Relaxed structures from a DFT study of an O vacancy holding one H in amorphous In-Ga-Zn oxide (In:Ga:Zn = 10:1:1)

They can include metastable forms and reference structures, such as a clean host or a free molecule. Learned potentials proposed many of the starting structures, and made any amorphous part.

A periodic cell (Ga6HIn60O104Zn6, charge +1), relaxed in r2SCAN:
177
Lattice="13.3499 0 0 0 13.3499 0 0 0 13.3499" pbc="T T T"
O 3.628 3.545 0.1
O 7.334 3.61 0.107
O 10.976 8.604 0.103
In 10.467 12.896 0.138
O 11.845 11.186 0.198
Zn 0.573 0.565 0.523
O 9.337 5.931 0.506
In 7.586 1.445 0.591
O 0.344 4.108 0.682
O 6.171 9.73 0.698
In 3.997 1.503 0.865
In 2.193 5.014 0.913
In 12.159 2.722 1.025
O 3.966 12.625 0.99
O 0.802 9.164 1.064
O 1.397 12.285 1.146
O 5.828 5.475 1.423
In 12.669 7.579 1.433
Zn 0.104 10.956 1.549
In 10.577 10.095 1.592
O 4.16 7.96 1.737
In 5.627 11.616 1.657
O 8.617 10.224 1.843
O 7.196 13.035 1.8
O 5.384 2.359 2.223
O 10.349 12.475 2.169
O 13.118 1.28 2.26
Ga 9.481 6.093 2.306
O 1.152 6.72 2.269
In 6.897 4.031 2.371
In 2.322 8.556 2.425
O 10.945 3.419 2.504
In 7.096 8.91 2.518
O 2.757 1.554 2.629
O 7.937 2.184 2.6
O 11.315 6.306 2.642
O 3.131 4.851 2.81
In 4.724 6.292 2.942
O 11.831 9.03 2.918
In 2.746 12.662 2.892
O 8.548 7.528 2.995
In 8.533 11.906 3.147
O 2.595 10.492 3.298
O 12.877 11.734 3.31
O 8.614 4.867 3.41
O 6.513 10.663 3.431
In 11.76 0.162 3.46
In 6.379 0.916 3.522
O 4.832 12.73 3.498
In 3.984 3.069 3.671
O 0.572 3.891 3.7
In 1.106 1.909 3.95
In 9.489 2.791 3.851
In 12.032 4.633 3.851
O 5.56 4.56 4.089
In 1.631 5.718 4.116
O 5.947 7.609 4.108
O 3.086 7.508 4.223
Zn 11.563 7.519 4.272
H 2.511 10.408 4.261
O 10.085 0.865 4.484
O 9.834 10.87 4.525
In 11.87 10.532 4.615
O 7.542 12.927 4.765
O 1.995 13.337 4.79
O 12.983 6.223 4.932
In 8.046 6.895 4.967
O 12.819 1.178 5.103
O 5.312 1.923 5.05
Ga 4.487 8.139 5.207
In 5.753 11.658 5.15
O 2.702 2.617 5.344
O 10.856 3.753 5.384
O 8.123 2.724 5.531
O 10.116 6.922 5.554
In 6.276 3.628 5.839
O 7.821 8.778 5.825
O 12.19 8.807 5.785
O 4.664 9.862 5.899
Zn 3.789 0.976 5.966
O 2.152 5.433 6.09
In 8.948 0.528 6.226
In 8.937 10.521 6.348
In 0.629 13.042 6.324
O 7.429 5.434 6.422
O 12.644 11.457 6.413
O 4.414 12.592 6.427
In 11.938 2.333 6.703
In 9.241 4.042 6.742
In 0.721 9.585 6.672
In 0.25 5.861 6.927
Ga 10.893 7.942 6.868
O 4.814 7.505 6.969
O 6.947 11.049 7.003
In 2.909 3.778 7.093
In 6.34 9.066 7.224
In 3.416 11.028 7.341
O 9.871 12.162 7.29
O 5.004 4.226 7.431
O 9.974 2.096 7.5
O 13.075 3.927 7.511
O 7.517 0.513 7.701
O 13.092 0.941 7.737
O 1.117 7.643 7.684
O 10.048 9.314 7.751
O 3.782 1.865 7.911
In 5.973 6.008 8.017
O 11.899 6.902 8.021
O 1.868 12.331 8.056
In 11.527 11.441 8.383
O 9.466 4.995 8.505
In 2.985 7.73 8.56
O 13.094 9.861 8.581
In 6.703 12.277 8.734
O 7.258 3.108 8.788
O 2.234 4.707 8.829
O 7.272 8.065 8.773
O 2.95 9.779 9.072
O 4.666 11.884 9.09
In 3.171 0.228 9.207
In 8.594 1.488 9.235
In 5.226 2.854 9.208
In 0.493 3.717 9.479
O 4.47 6.732 9.55
Ga 13.29 0.798 9.559
In 10.834 5.961 9.641
In 13.174 7.929 9.575
In 9.089 9.212 9.641
Ga 8.256 4.418 9.808
In 1.083 10.993 9.838
O 1.634 1.565 9.917
O 6.803 5.491 9.864
O 12.854 12.402 9.851
O 7.814 10.905 9.967
O 12.41 2.316 10.145
O 10.124 0.409 10.197
O 12.712 5.461 10.236
O 10.584 10.703 10.216
O 7.192 0.272 10.392
O 1.725 7.33 10.362
O 10.929 7.951 10.524
O 4.445 1.233 10.566
In 6.473 7.413 10.648
In 2.998 5.594 10.736
Zn 9.207 12.178 10.705
O 9.057 3.042 10.82
In 4.146 10.6 10.821
O 4.419 3.94 10.895
O 2.526 12.021 11.002
O 9.338 5.654 11.145
O 0.21 9.484 11.202
O 5.62 9.202 11.297
O 1.472 4.131 11.392
Ga 5.752 0.236 11.507
In 10.873 1.892 11.463
O 8.249 8.549 11.539
In 2.811 2.502 11.56
In 11.638 9.926 11.838
O 5.545 11.831 12.012
In 7.224 10.453 12.162
In 13.025 4.97 12.253
O 5.686 6.582 12.346
In 9.723 7.35 12.364
In 1.503 8.193 12.393
O 3.138 9.5 12.454
O 9.01 11.621 12.569
O 11.273 3.718 12.659
In 9.196 4.159 12.709
O 2.809 6.421 12.802
In 5.425 4.587 12.871
O 13.155 6.932 12.868
Zn 2.628 12.312 12.92
O 12.141 0.933 13.047
O 2.284 1.053 12.958
O 5.763 1.289 12.991
In 4.704 8.259 13.124
O 9.501 1.416 13.199

A periodic cell (Ga6HIn60O104Zn6, charge +1), relaxed in HSE06:
177
Lattice="13.3499 0 0 0 13.3499 0 0 0 13.3499" pbc="T T T"
O 3.636 3.53 0.087
O 7.33 3.621 0.09
O 10.971 8.614 0.079
O 11.829 11.188 0.205
In 10.45 12.899 0.159
Zn 0.571 0.568 0.546
O 9.349 5.951 0.49
In 7.586 1.452 0.599
O 0.349 4.089 0.675
O 6.188 9.741 0.716
In 4.004 1.498 0.869
In 2.199 4.981 0.906
In 12.156 2.721 1.032
O 3.98 12.616 1.007
O 0.807 9.15 1.067
O 1.403 12.287 1.161
O 5.803 5.46 1.413
In 12.681 7.573 1.446
In 10.587 10.084 1.578
Zn 0.116 10.951 1.562
O 4.127 7.931 1.701
In 5.644 11.627 1.678
O 7.204 13.037 1.815
O 8.649 10.226 1.896
O 5.381 2.352 2.227
O 10.339 12.513 2.181
O 13.116 1.287 2.271
Ga 9.481 6.091 2.294
O 1.144 6.727 2.298
In 6.886 4.03 2.351
In 2.321 8.542 2.428
O 10.966 3.392 2.529
In 7.12 8.929 2.536
O 2.767 1.552 2.634
O 7.925 2.188 2.601
O 11.315 6.295 2.643
O 3.125 4.847 2.801
In 4.719 6.298 2.928
O 11.824 9.023 2.907
In 2.76 12.659 2.9
O 8.528 7.505 3.002
In 8.55 11.92 3.162
O 2.569 10.479 3.299
O 12.827 11.728 3.308
O 8.614 4.84 3.353
O 6.517 10.669 3.436
In 11.758 0.177 3.467
In 6.382 0.914 3.521
O 4.841 12.728 3.507
In 3.986 3.066 3.665
O 0.573 3.879 3.724
In 9.479 2.797 3.848
In 12.037 4.622 3.854
In 1.112 1.898 3.953
O 5.551 4.564 4.064
In 1.63 5.704 4.114
O 5.945 7.622 4.082
O 3.112 7.495 4.217
Zn 11.571 7.513 4.272
H 2.453 10.402 4.254
O 10.086 0.883 4.496
In 11.86 10.536 4.627
O 9.836 10.888 4.555
O 7.547 12.934 4.766
O 1.946 13.322 4.756
O 12.982 6.209 4.935
O 5.34 1.946 5.038
In 8.056 6.926 4.984
O 12.815 1.187 5.105
Ga 4.505 8.147 5.199
In 5.766 11.659 5.155
O 2.727 2.602 5.348
O 10.851 3.762 5.38
O 8.128 2.761 5.535
O 10.118 6.961 5.559
In 6.288 3.664 5.804
O 7.821 8.796 5.829
O 12.21 8.819 5.783
O 4.682 9.863 5.908
Zn 3.858 1 6
O 2.131 5.402 6.083
In 8.974 0.522 6.238
In 0.629 13.047 6.324
O 7.424 5.459 6.409
In 8.938 10.529 6.364
O 12.658 11.46 6.412
O 4.406 12.58 6.405
In 11.942 2.341 6.696
In 9.258 4.035 6.743
In 0.742 9.589 6.671
In 0.25 5.857 6.922
Ga 10.914 7.96 6.871
O 4.851 7.514 6.957
O 6.955 11.054 7.012
In 2.917 3.77 7.085
In 6.348 9.075 7.224
In 3.404 11.03 7.321
O 9.898 12.153 7.29
O 5.01 4.21 7.407
O 9.986 2.096 7.491
O 13.02 3.957 7.529
O 7.56 0.498 7.713
O 13.144 0.987 7.722
O 1.119 7.634 7.675
O 10.052 9.319 7.755
O 3.801 1.86 7.928
In 5.928 5.997 7.996
O 11.903 6.912 8.03
O 1.883 12.338 8.056
In 11.539 11.416 8.373
O 9.468 4.985 8.499
In 2.954 7.754 8.592
O 13.111 9.86 8.576
In 6.708 12.282 8.74
O 7.234 3.101 8.842
O 2.213 4.64 8.825
O 7.277 8.146 8.8
O 2.959 9.79 9.073
O 4.67 11.889 9.083
In 3.182 0.22 9.212
In 5.212 2.849 9.222
In 8.583 1.496 9.254
Ga 13.308 0.79 9.541
In 0.451 3.712 9.479
O 4.427 6.715 9.525
In 10.825 5.96 9.634
In 13.152 7.949 9.565
In 9.085 9.232 9.643
Ga 8.248 4.431 9.8
O 6.819 5.544 9.808
In 1.089 10.995 9.836
O 12.862 12.394 9.806
O 1.648 1.523 9.935
O 7.834 10.933 9.973
O 10.101 0.434 10.221
O 12.422 2.283 10.165
O 10.605 10.691 10.223
O 12.666 5.41 10.261
O 1.679 7.305 10.349
O 7.158 0.291 10.374
O 10.934 7.938 10.511
O 4.431 1.236 10.582
In 6.472 7.431 10.635
In 2.963 5.564 10.714
Zn 9.236 12.175 10.716
O 9.07 3.068 10.817
In 4.149 10.598 10.816
O 4.408 3.944 10.888
O 2.526 11.989 11.015
O 9.325 5.67 11.134
O 0.208 9.478 11.198
O 5.634 9.215 11.3
O 1.45 4.102 11.377
Ga 5.745 0.239 11.509
In 10.871 1.899 11.477
O 8.254 8.56 11.533
In 2.796 2.49 11.557
In 11.652 9.931 11.847
O 5.545 11.828 11.991
In 7.226 10.47 12.146
In 13.024 4.962 12.264
O 5.669 6.593 12.323
In 9.724 7.362 12.345
In 1.499 8.159 12.384
O 3.144 9.434 12.411
O 9.007 11.62 12.578
O 11.258 3.716 12.679
In 9.188 4.183 12.693
O 2.759 6.359 12.773
In 5.407 4.605 12.864
O 13.152 6.915 12.891
Zn 2.63 12.329 12.932
O 2.293 1.056 12.972
O 5.772 1.26 13.012
O 12.123 0.938 13.072
In 4.734 8.282 13.124
O 9.479 1.394 13.188

A periodic cell (Ga6HIn60O104Zn6, charge +1), relaxed in r2SCAN:
177
Lattice="13.3499 0 0 0 13.3499 0 0 0 13.3499" pbc="T T T"
O 10.937 8.569 0.108
O 3.608 3.539 0.161
O 7.304 3.63 0.158
O 11.782 11.165 0.169
In 10.432 12.899 0.154
Zn 0.573 0.53 0.547
O 9.307 5.931 0.522
In 7.577 1.471 0.612
O 0.374 4.036 0.651
O 6.135 9.732 0.756
In 3.985 1.509 0.94
In 12.136 2.72 1.018
In 2.181 5.059 0.956
O 0.686 9.165 0.979
O 4.005 12.631 1.003
O 1.423 12.225 1.166
In 12.601 7.541 1.367
O 5.796 5.504 1.501
O 3.884 7.647 1.53
Zn 0.032 10.964 1.459
In 10.573 10.063 1.593
In 5.651 11.614 1.714
O 8.62 10.241 1.814
O 7.206 13.065 1.821
O 1.062 6.672 2.179
O 10.34 12.554 2.204
O 13.128 1.287 2.257
O 5.352 2.394 2.297
Ga 9.466 6.094 2.312
In 2.221 8.578 2.259
In 6.883 4.071 2.416
O 10.962 3.405 2.539
O 7.941 2.222 2.633
O 11.295 6.304 2.648
In 7.131 8.95 2.568
O 2.777 1.395 2.777
O 3.115 4.835 2.876
O 11.823 9.012 2.915
In 2.858 12.466 2.855
In 4.67 6.351 3.026
O 8.529 7.505 3.044
O 3.259 10.252 3.147
In 8.543 11.916 3.153
O 12.85 11.683 3.255
In 11.815 0.143 3.474
In 6.407 0.958 3.545
O 8.633 4.88 3.466
O 6.618 10.753 3.496
O 4.887 12.777 3.554
O 0.564 3.974 3.657
In 1.1 2.037 3.836
In 3.988 3.088 3.768
O 5.653 8.039 3.82
In 9.51 2.783 3.889
In 12.017 4.67 3.873
In 1.616 5.835 4.093
O 2.912 7.645 4.124
O 5.564 4.635 4.151
Zn 11.621 7.531 4.27
Ga 4.136 9.043 4.348
O 9.821 10.852 4.526
In 11.86 10.527 4.619
O 10.295 0.952 4.651
O 1.96 12.435 4.826
O 7.624 13.017 4.78
H 1.854 11.468 4.88
O 13.005 6.235 4.963
In 8.215 6.804 5.014
O 13.062 1.109 5.091
O 5.38 2.006 5.1
In 5.84 11.759 5.217
O 2.686 2.402 5.401
O 10.887 3.751 5.409
O 8.157 2.74 5.56
O 10.225 6.877 5.583
O 7.816 8.706 5.723
O 12.214 8.81 5.783
In 6.336 3.707 5.884
O 4.619 9.994 5.853
O 2.171 5.323 6.012
Zn 4.051 1.084 6.197
In 9.007 0.494 6.281
In 8.918 10.444 6.341
O 12.609 11.465 6.402
In 0.625 13.019 6.423
O 7.47 5.456 6.472
O 4.532 12.672 6.537
In 11.947 2.282 6.64
In 0.768 9.54 6.635
In 9.287 3.99 6.81
Ga 10.968 7.923 6.894
In 0.33 5.799 6.952
In 6.234 8.952 7.011
O 6.942 10.961 7.002
In 2.909 3.738 7.095
O 4.749 7.523 7.107
O 9.844 12.093 7.297
In 3.461 11.08 7.365
O 10.003 2.061 7.537
O 13.096 3.86 7.471
O 4.997 4.217 7.456
O 1.172 7.62 7.626
O 7.527 0.474 7.71
O 10.053 9.27 7.739
O 13.012 0.906 7.765
O 3.794 1.894 8.023
In 5.901 6.042 8.036
O 11.95 6.875 8.05
O 1.895 12.359 8.053
In 11.511 11.371 8.364
O 9.495 4.993 8.535
In 3.067 7.749 8.494
O 13.108 9.838 8.539
O 7.232 8.141 8.745
In 6.689 12.243 8.732
O 7.268 3.112 8.776
O 2.159 4.718 8.769
O 2.922 9.801 9.063
O 4.651 11.888 9.129
In 3.151 0.22 9.301
In 8.555 1.473 9.269
In 5.249 2.889 9.286
In 0.463 3.647 9.458
In 13.214 7.922 9.519
Ga 13.235 0.758 9.592
In 9.005 9.199 9.606
In 10.845 5.969 9.684
O 4.433 6.721 9.661
Ga 8.253 4.434 9.816
O 6.795 5.5 9.842
In 1.078 10.96 9.838
O 12.838 12.348 9.835
O 1.584 1.525 9.944
O 7.797 10.932 9.998
O 10.09 0.405 10.232
O 12.371 2.279 10.17
O 12.703 5.382 10.229
O 10.552 10.665 10.2
O 1.716 7.336 10.3
O 7.101 0.311 10.375
O 10.882 7.947 10.543
O 4.4 1.247 10.647
In 6.422 7.426 10.62
In 2.938 5.563 10.684
Zn 9.227 12.144 10.707
O 9.013 3.037 10.844
In 4.122 10.584 10.832
O 4.403 3.946 10.938
O 2.504 12.02 11.014
O 9.31 5.64 11.158
O 0.19 9.462 11.178
O 1.451 4.064 11.338
O 5.606 9.216 11.324
In 10.836 1.896 11.486
O 8.211 8.571 11.542
Ga 5.723 0.241 11.554
In 2.801 2.497 11.62
In 11.607 9.854 11.807
O 5.511 11.831 12.034
In 13.046 4.929 12.243
In 7.201 10.47 12.175
In 1.494 8.134 12.333
O 5.755 6.609 12.39
In 9.651 7.346 12.361
O 3.108 9.472 12.45
O 8.963 11.659 12.583
O 11.247 3.72 12.672
In 9.163 4.155 12.726
O 2.708 6.321 12.705
O 13.105 6.91 12.802
In 5.378 4.646 12.934
Zn 2.655 12.309 12.933
O 2.284 1.037 13.021
O 5.743 1.286 13.049
O 12.131 0.909 13.074
In 4.724 8.278 13.138
O 9.495 1.445 13.233

A periodic cell (Ga6HIn60O104Zn6, charge +1), relaxed in HSE06:
177
Lattice="13.3499 0 0 0 13.3499 0 0 0 13.3499" pbc="T T T"
O 3.612 3.528 0.148
O 7.303 3.632 0.146
O 10.93 8.54 0.087
O 11.746 11.138 0.187
In 10.408 12.892 0.183
O 9.297 5.936 0.518
Zn 0.574 0.532 0.57
In 7.577 1.477 0.623
O 0.369 4.022 0.644
O 6.149 9.752 0.765
In 3.99 1.505 0.938
In 12.13 2.714 1.025
In 2.172 5.035 0.952
O 0.689 9.152 0.996
O 4.012 12.62 1.016
O 1.42 12.22 1.178
In 12.617 7.524 1.374
O 5.786 5.487 1.487
O 3.873 7.642 1.496
Zn 0.026 10.958 1.471
In 10.571 10.001 1.573
In 5.673 11.633 1.723
O 7.213 13.071 1.836
O 8.65 10.244 1.865
O 1.064 6.66 2.188
O 10.307 12.655 2.227
O 13.133 1.298 2.269
O 5.35 2.383 2.296
Ga 9.459 6.096 2.309
In 2.226 8.561 2.255
In 6.88 4.07 2.402
O 7.931 2.229 2.642
O 10.981 3.372 2.566
O 11.29 6.294 2.648
In 7.138 8.969 2.585
O 2.778 1.393 2.778
O 3.114 4.83 2.861
O 11.821 8.999 2.906
In 2.869 12.461 2.856
In 4.666 6.358 2.992
O 8.503 7.49 3.055
O 3.227 10.236 3.164
O 12.784 11.689 3.249
In 8.562 11.931 3.169
O 8.632 4.863 3.43
In 11.809 0.172 3.479
In 6.409 0.955 3.547
O 6.63 10.769 3.497
O 4.896 12.771 3.554
O 0.563 3.969 3.671
In 1.111 2.041 3.837
In 3.998 3.09 3.754
O 5.634 8.053 3.776
In 9.501 2.788 3.895
In 12.021 4.664 3.87
O 5.556 4.643 4.122
In 1.623 5.82 4.089
O 2.927 7.623 4.105
Zn 11.638 7.53 4.272
Ga 4.128 9.041 4.349
In 11.849 10.538 4.632
O 9.82 10.864 4.556
O 10.307 0.979 4.684
O 1.932 12.436 4.802
O 7.631 13.027 4.787
H 1.873 11.471 4.884
O 13.01 6.226 4.959
In 8.237 6.835 5.038
O 13.077 1.118 5.089
O 5.405 2.028 5.086
In 5.85 11.757 5.216
O 2.716 2.426 5.389
O 10.89 3.766 5.409
O 8.163 2.786 5.571
O 10.236 6.925 5.593
O 7.809 8.721 5.737
In 6.346 3.747 5.846
O 12.242 8.828 5.781
O 4.632 9.988 5.852
O 2.156 5.308 6.01
Zn 4.097 1.101 6.199
In 9.031 0.483 6.299
In 8.914 10.451 6.358
O 12.6 11.482 6.406
In 0.621 13.015 6.422
O 7.462 5.487 6.458
O 4.521 12.664 6.504
In 11.954 2.291 6.63
In 0.803 9.546 6.626
In 9.312 3.979 6.822
In 0.332 5.797 6.938
Ga 10.997 7.956 6.901
In 6.243 8.965 7.03
O 6.943 10.97 7.007
In 2.927 3.74 7.087
O 4.767 7.542 7.138
In 3.46 11.085 7.35
O 9.86 12.083 7.302
O 5.011 4.212 7.434
O 10.019 2.059 7.53
O 13.037 3.899 7.489
O 1.191 7.607 7.617
O 7.566 0.461 7.73
O 13.076 0.962 7.747
O 10.055 9.281 7.746
O 3.813 1.893 8.024
In 5.886 6.032 8.026
O 1.912 12.368 8.042
O 11.96 6.903 8.07
In 11.515 11.348 8.358
O 9.501 4.989 8.536
In 3.076 7.76 8.499
O 13.131 9.839 8.525
In 6.696 12.244 8.742
O 7.247 3.106 8.836
O 2.149 4.657 8.767
O 7.231 8.194 8.767
O 2.931 9.803 9.055
O 4.654 11.891 9.114
In 3.162 0.218 9.292
In 8.541 1.475 9.296
In 5.235 2.883 9.293
In 0.424 3.653 9.456
In 13.251 7.936 9.48
Ga 13.258 0.757 9.572
O 4.41 6.694 9.648
In 9.007 9.203 9.622
In 10.835 5.987 9.686
Ga 8.254 4.442 9.819
O 6.821 5.546 9.806
In 1.08 10.961 9.831
O 12.85 12.346 9.781
O 1.602 1.492 9.958
O 7.816 10.945 9.998
O 12.388 2.25 10.192
O 10.575 10.657 10.21
O 10.07 0.42 10.251
O 12.661 5.353 10.253
O 1.707 7.312 10.288
O 7.073 0.316 10.364
O 10.811 7.947 10.544
In 6.399 7.438 10.607
O 4.388 1.246 10.654
In 2.92 5.536 10.67
Zn 9.256 12.135 10.723
O 9.031 3.048 10.843
In 4.115 10.582 10.821
O 4.394 3.94 10.931
O 2.498 11.99 11.018
O 9.305 5.635 11.16
O 0.179 9.437 11.159
O 1.432 4.042 11.323
O 5.601 9.227 11.319
In 10.839 1.889 11.499
Ga 5.713 0.242 11.554
In 2.784 2.486 11.615
O 8.186 8.579 11.553
In 11.609 9.823 11.81
O 5.502 11.827 12.008
In 13.043 4.919 12.249
In 7.193 10.485 12.152
In 1.494 8.1 12.32
O 5.718 6.616 12.369
In 9.61 7.344 12.354
O 3.105 9.423 12.416
O 8.951 11.655 12.594
O 11.237 3.708 12.691
In 9.16 4.158 12.72
O 2.661 6.271 12.688
O 13.111 6.894 12.818
In 5.362 4.657 12.93
Zn 2.651 12.318 12.941
O 2.291 1.037 13.031
O 12.109 0.902 13.102
O 5.752 1.257 13.065
In 4.742 8.305 13.138
O 9.47 1.42 13.216

A periodic cell (Ga6HIn60O104Zn6, charge +1), relaxed in r2SCAN:
177
Lattice="13.3499 0 0 0 13.3499 0 0 0 13.3499" pbc="T T T"
O 3.613 3.527 0.103
O 7.32 3.604 0.076
O 10.886 8.467 0.097
In 10.391 12.858 0.202
O 9.445 5.774 0.441
O 11.529 11.057 0.447
Zn 0.602 0.549 0.552
In 7.562 1.448 0.603
O 0.384 4.096 0.668
O 6.241 9.734 0.688
In 4.011 1.472 0.884
In 2.238 5.035 0.925
In 12.19 2.711 1.043
O 0.692 9.162 0.969
O 3.969 12.601 1.06
O 1.371 12.227 1.155
O 5.647 5.406 1.43
In 12.679 7.506 1.388
Zn 13.299 10.971 1.428
O 4.152 7.949 1.651
In 5.647 11.576 1.695
In 10.226 9.564 1.77
O 7.183 13.057 1.87
O 8.481 10.521 2.128
O 5.422 2.377 2.199
Ga 9.591 6.135 2.209
O 1.168 6.732 2.233
In 2.284 8.606 2.225
O 10.248 13.297 2.181
O 13.249 1.352 2.279
In 6.908 4.125 2.353
O 9.031 7.875 2.491
In 7.129 8.905 2.498
O 7.965 2.267 2.593
O 10.994 3.352 2.574
O 11.419 6.222 2.632
O 2.836 1.529 2.661
O 3.142 4.913 2.843
O 11.875 8.941 2.933
In 2.786 12.542 2.947
In 4.734 6.399 3.05
O 12.732 11.814 3.128
O 2.828 10.399 3.233
In 8.82 12.252 3.206
O 8.614 5.075 3.377
In 11.865 0.3 3.478
In 6.382 0.962 3.511
O 5.748 10.2 3.493
In 4.034 3.124 3.645
O 4.917 12.729 3.566
O 0.614 3.914 3.715
O 6.47 7.339 3.656
In 9.524 2.713 3.873
In 12.067 4.594 3.929
In 1.223 1.946 3.971
O 5.597 4.566 4.107
In 1.633 5.783 4.094
O 3.272 7.768 4.076
Ga 4.114 9.435 4.205
Zn 11.595 7.445 4.283
In 11.989 10.496 4.466
O 9.968 10.961 4.521
O 10.229 0.87 4.684
O 7.592 12.954 4.748
O 2.181 0.015 4.848
In 8.061 6.78 4.883
O 13.014 6.22 5.016
O 5.341 1.931 5.053
O 12.99 1.135 5.178
In 5.82 11.748 5.228
O 2.769 2.664 5.337
O 10.883 3.669 5.407
O 8.147 2.683 5.516
O 10.108 6.758 5.502
O 7.817 8.714 5.711
In 6.296 3.617 5.85
O 11.947 8.816 5.796
O 0.204 11.068 5.787
O 4.474 10.075 5.885
Zn 3.832 0.986 5.964
O 2.22 5.472 6.019
In 8.994 0.455 6.293
In 9.05 10.385 6.307
In 0.778 12.97 6.339
O 7.489 5.361 6.4
In 11.93 2.181 6.729
In 9.265 3.994 6.731
O 4.669 12.747 6.673
Ga 10.787 7.762 6.878
In 0.314 9.389 6.876
O 7.091 11.027 6.868
In 0.398 5.801 7.02
In 2.961 3.845 7.065
O 4.824 7.463 7.051
In 6.241 9.02 7.084
O 10.047 12.069 7.232
O 13.134 3.765 7.445
O 5.031 4.271 7.435
O 1.296 7.736 7.453
O 9.978 2.054 7.553
In 3.726 11.12 7.603
O 7.579 0.415 7.744
O 12.777 0.465 7.795
O 9.917 9.09 7.756
O 3.769 1.978 7.935
In 6.067 6.067 7.932
O 11.999 6.886 8.018
O 1.968 12.344 8.043
In 3.155 7.833 8.398
H 5.201 9.894 8.385
O 9.434 5.026 8.453
O 2.041 4.877 8.682
O 7.294 7.963 8.723
O 12.934 9.964 8.703
In 6.682 12.17 8.662
O 7.262 3.059 8.764
In 11.257 12.005 8.899
O 2.784 9.846 9.071
In 3.219 0.335 9.2
In 5.228 2.994 9.237
In 8.576 1.462 9.254
O 4.685 12.088 9.33
In 0.466 3.668 9.452
Ga 0.004 0.754 9.571
In 10.823 5.892 9.619
In 9.004 9.167 9.621
O 4.359 6.807 9.696
In 12.982 8.027 9.731
O 1.627 1.607 9.839
Ga 8.237 4.407 9.765
O 6.708 5.395 9.818
In 1.051 10.976 9.918
O 7.74 10.858 9.953
O 10.156 0.223 10.103
O 12.374 2.23 10.06
O 12.636 5.3 10.241
O 12.9 12.447 10.178
O 1.548 7.399 10.29
O 7.25 0.189 10.437
O 10.451 10.676 10.364
O 10.9 7.856 10.512
O 4.477 1.321 10.591
In 6.379 7.383 10.557
O 9.144 2.982 10.706
In 2.861 5.665 10.658
O 4.327 4.018 10.877
In 4.109 10.605 10.879
Zn 8.91 12.247 10.853
O 9.275 5.556 11.093
O 2.494 12.01 11.061
O 1.457 4.105 11.322
O 5.573 9.18 11.295
O 0.074 9.55 11.318
In 10.915 1.778 11.445
Ga 5.735 0.204 11.484
O 8.221 8.522 11.529
In 2.839 2.535 11.604
In 11.496 9.95 11.995
O 5.514 11.819 12.065
In 13.018 4.915 12.249
In 7.158 10.396 12.163
In 9.626 7.24 12.318
In 1.456 8.193 12.341
O 5.834 6.583 12.366
O 3.108 9.465 12.464
O 11.294 3.613 12.647
In 9.203 4.02 12.648
O 2.781 6.424 12.747
O 8.865 11.63 12.671
O 13.128 6.892 12.81
In 5.394 4.614 12.852
O 2.293 1.039 12.955
O 5.754 1.242 12.99
O 9.403 1.353 13
Zn 2.63 12.282 12.972
O 12.122 0.871 13.091
In 4.71 8.198 13.075
